Relaxed structures from a DFT study of CCHCH(C)O adsorbed on Ru(0001)

They can include metastable forms and reference structures, such as a clean host or a free molecule. Learned potentials proposed many of the starting structures, and made any amorphous part.

A slab (C4H2ORu64), relaxed in rev-vdW-DF2 with the first 32 atoms held:
71
Lattice="10.8425 0 0 -5.4212 9.3898 0 0 0 22.5" pbc="T T F"
Ru 0 1.565 6
Ru 2.711 1.565 6
Ru 5.421 1.565 6
Ru 8.132 1.565 6
Ru -1.355 3.912 6
Ru 1.355 3.912 6
Ru 4.066 3.912 6
Ru 6.777 3.912 6
Ru -2.711 6.26 6
Ru 0 6.26 6
Ru 2.711 6.26 6
Ru 5.421 6.26 6
Ru -4.066 8.607 6
Ru -1.355 8.607 6
Ru 1.355 8.607 6
Ru 4.066 8.607 6
Ru 1.355 0.783 8.138
Ru 4.066 0.783 8.138
Ru 6.777 0.783 8.138
Ru 9.487 0.783 8.138
Ru 0 3.13 8.138
Ru 2.711 3.13 8.138
Ru 5.421 3.13 8.138
Ru 8.132 3.13 8.138
Ru -1.355 5.477 8.138
Ru 1.355 5.477 8.138
Ru 4.066 5.477 8.138
Ru 6.777 5.477 8.138
Ru -2.711 7.825 8.138
Ru 0 7.825 8.138
Ru 2.711 7.825 8.138
Ru 5.421 7.825 8.138
Ru 4.092 3.923 10.23
Ru 0.009 1.568 10.275
Ru 2.728 1.558 10.257
Ru 5.415 1.558 10.277
Ru 8.139 1.556 10.29
Ru -1.358 3.914 10.265
Ru 1.368 3.922 10.253
Ru 6.794 3.908 10.271
Ru 0.015 6.245 10.278
Ru -2.709 6.252 10.272
Ru 2.709 6.254 10.272
Ru 5.431 6.262 10.271
Ru -4.048 8.59 10.259
Ru -1.356 8.616 10.288
Ru 1.361 8.603 10.274
Ru 4.07 8.606 10.273
Ru 6.731 0.775 12.339
Ru 8.124 3.125 12.331
Ru 5.452 3.152 12.326
Ru -1.378 5.485 12.329
Ru 4.093 5.478 12.325
Ru 6.772 5.464 12.327
Ru -2.702 7.77 12.331
Ru 0.001 7.822 12.339
Ru 2.692 7.803 12.338
Ru 5.419 7.779 12.318
Ru 1.251 0.691 12.362
Ru 9.472 0.787 12.353
Ru -0.044 3.112 12.383
Ru 2.764 3.181 12.377
Ru 1.35 5.525 12.444
Ru 4.062 0.77 12.453
C 2.612 1.638 13.599
C 1.405 3.928 13.666
O 0.674 0.59 14.306
C 0.808 3.017 14.55
C 1.534 1.666 14.705
H 0.081 3.3 15.318
H 1.889 1.502 15.742

A slab (C4H2ORu64), relaxed in rev-vdW-DF2 with the first 32 atoms held:
71
Lattice="10.8425 0 0 -5.4212 9.3898 0 0 0 22.5" pbc="T T F"
Ru 0 1.565 6
Ru 2.711 1.565 6
Ru 5.421 1.565 6
Ru 8.132 1.565 6
Ru -1.355 3.912 6
Ru 1.355 3.912 6
Ru 4.066 3.912 6
Ru 6.777 3.912 6
Ru -2.711 6.26 6
Ru 0 6.26 6
Ru 2.711 6.26 6
Ru 5.421 6.26 6
Ru -4.066 8.607 6
Ru -1.355 8.607 6
Ru 1.355 8.607 6
Ru 4.066 8.607 6
Ru 1.355 0.783 8.138
Ru 4.066 0.783 8.138
Ru 6.777 0.783 8.138
Ru 9.487 0.783 8.138
Ru 0 3.13 8.138
Ru 2.711 3.13 8.138
Ru 5.421 3.13 8.138
Ru 8.132 3.13 8.138
Ru -1.355 5.477 8.138
Ru 1.355 5.477 8.138
Ru 4.066 5.477 8.138
Ru 6.777 5.477 8.138
Ru -2.711 7.825 8.138
Ru 0 7.825 8.138
Ru 2.711 7.825 8.138
Ru 5.421 7.825 8.138
Ru 0.015 1.559 10.271
Ru 2.728 1.562 10.269
Ru 5.444 1.563 10.295
Ru 8.131 1.564 10.266
Ru -1.352 3.908 10.257
Ru 1.364 3.913 10.264
Ru 4.067 3.905 10.273
Ru 6.782 3.903 10.266
Ru 2.729 6.243 10.268
Ru -2.708 6.257 10.262
Ru 0.008 6.26 10.265
Ru 5.423 6.268 10.276
Ru -4.066 8.607 10.265
Ru -1.343 8.607 10.273
Ru 1.364 8.62 10.264
Ru 4.075 8.597 10.266
Ru 1.401 0.807 12.327
Ru 4.059 0.777 12.335
Ru 0.042 3.147 12.32
Ru 2.704 3.128 12.326
Ru 5.397 3.136 12.331
Ru 4.058 5.445 12.325
Ru -1.372 5.46 12.324
Ru 1.352 5.45 12.322
Ru 6.77 5.487 12.332
Ru -2.738 7.818 12.328
Ru -0.033 7.814 12.323
Ru 9.541 0.855 12.407
Ru 8.138 3.253 12.396
Ru 2.607 7.753 12.389
Ru 5.491 7.789 12.428
Ru 6.711 0.733 12.526
C 8.038 1.758 13.643
C 4.073 8.499 13.568
O 1.849 8.7 14.133
C 8.862 1.086 14.562
C 3.182 8.992 14.687
H 9.547 1.595 15.246
H 3.279 8.535 15.684

A slab (C4H2ORu64), relaxed in rev-vdW-DF2 with the first 32 atoms held:
71
Lattice="10.8425 0 0 -5.4212 9.3898 0 0 0 22.5" pbc="T T F"
Ru 0 1.565 6
Ru 2.711 1.565 6
Ru 5.421 1.565 6
Ru 8.132 1.565 6
Ru -1.355 3.912 6
Ru 1.355 3.912 6
Ru 4.066 3.912 6
Ru 6.777 3.912 6
Ru -2.711 6.26 6
Ru 0 6.26 6
Ru 2.711 6.26 6
Ru 5.421 6.26 6
Ru -4.066 8.607 6
Ru -1.355 8.607 6
Ru 1.355 8.607 6
Ru 4.066 8.607 6
Ru 1.355 0.783 8.138
Ru 4.066 0.783 8.138
Ru 6.777 0.783 8.138
Ru 9.487 0.783 8.138
Ru 0 3.13 8.138
Ru 2.711 3.13 8.138
Ru 5.421 3.13 8.138
Ru 8.132 3.13 8.138
Ru -1.355 5.477 8.138
Ru 1.355 5.477 8.138
Ru 4.066 5.477 8.138
Ru 6.777 5.477 8.138
Ru -2.711 7.825 8.138
Ru 0 7.825 8.138
Ru 2.711 7.825 8.138
Ru 5.421 7.825 8.138
Ru -2.685 6.27 10.23
Ru 5.44 1.547 10.259
Ru 0.005 1.561 10.274
Ru 2.714 1.563 10.273
Ru 8.131 1.574 10.288
Ru -1.361 3.905 10.277
Ru 1.363 3.904 10.29
Ru 4.075 3.916 10.275
Ru 6.794 3.906 10.257
Ru 0.018 6.255 10.271
Ru 2.708 6.261 10.265
Ru 5.434 6.269 10.253
Ru -4.068 8.601 10.273
Ru -1.345 8.609 10.271
Ru 1.357 8.599 10.272
Ru 4.081 8.593 10.279
Ru 4.064 0.737 12.318
Ru 6.785 0.728 12.331
Ru 1.337 0.76 12.338
Ru 9.489 0.78 12.339
Ru -0.045 3.123 12.339
Ru -1.324 5.499 12.325
Ru 1.348 5.472 12.331
Ru -2.683 7.826 12.325
Ru -0.004 7.812 12.327
Ru 2.688 7.832 12.329
Ru 5.317 3.039 12.362
Ru 2.695 3.135 12.353
Ru 4.022 5.459 12.383
Ru 6.829 5.528 12.377
Ru 5.416 7.873 12.444
Ru 8.128 3.117 12.453
C 6.678 3.986 13.6
C 5.471 6.276 13.666
O 4.741 2.938 14.306
C 4.874 5.366 14.55
C 5.6 4.014 14.705
H 4.147 5.649 15.318
H 5.955 3.85 15.743

A slab (C4H2ORu64), relaxed in rev-vdW-DF2 with the first 32 atoms held:
71
Lattice="10.8425 0 0 -5.4212 9.3898 0 0 0 22.5" pbc="T T F"
Ru 0 1.565 6
Ru 2.711 1.565 6
Ru 5.421 1.565 6
Ru 8.132 1.565 6
Ru -1.355 3.912 6
Ru 1.355 3.912 6
Ru 4.066 3.912 6
Ru 6.777 3.912 6
Ru -2.711 6.26 6
Ru 0 6.26 6
Ru 2.711 6.26 6
Ru 5.421 6.26 6
Ru -4.066 8.607 6
Ru -1.355 8.607 6
Ru 1.355 8.607 6
Ru 4.066 8.607 6
Ru 1.355 0.783 8.138
Ru 4.066 0.783 8.138
Ru 6.777 0.783 8.138
Ru 9.487 0.783 8.138
Ru 0 3.13 8.138
Ru 2.711 3.13 8.138
Ru 5.421 3.13 8.138
Ru 8.132 3.13 8.138
Ru -1.355 5.477 8.138
Ru 1.355 5.477 8.138
Ru 4.066 5.477 8.138
Ru 6.777 5.477 8.138
Ru -2.711 7.825 8.138
Ru 0 7.825 8.138
Ru 2.711 7.825 8.138
Ru 5.421 7.825 8.138
Ru 0.007 1.554 10.267
Ru 2.717 1.559 10.272
Ru 5.422 1.551 10.268
Ru 8.14 1.557 10.265
Ru -1.354 3.908 10.257
Ru 1.364 3.911 10.262
Ru 4.071 3.915 10.264
Ru 6.769 3.901 10.271
Ru -2.699 6.263 10.271
Ru 0.004 6.264 10.269
Ru 2.733 6.251 10.275
Ru 5.42 6.257 10.261
Ru -4.046 8.592 10.266
Ru -1.358 8.589 10.296
Ru 1.359 8.61 10.273
Ru 4.051 8.599 10.267
Ru 1.377 0.82 12.321
Ru 4.074 0.784 12.335
Ru 6.783 0.789 12.327
Ru 9.473 0.803 12.322
Ru 5.418 3.083 12.324
Ru 8.126 3.081 12.322
Ru -0.003 3.154 12.323
Ru 2.721 3.158 12.331
Ru 1.378 5.476 12.331
Ru 0.025 7.847 12.332
Ru 2.693 7.842 12.324
Ru -1.247 5.411 12.391
Ru 4.006 5.436 12.433
Ru 6.814 5.395 12.406
Ru 5.417 7.95 12.391
Ru -2.717 7.91 12.525
C -2.49 6.244 13.639
C 5.335 6.304 13.571
O -4.228 8.133 14.136
C 7.36 5.865 14.56
C 6.204 6.831 14.689
H 7.458 5.014 15.239
H 5.762 6.975 15.688
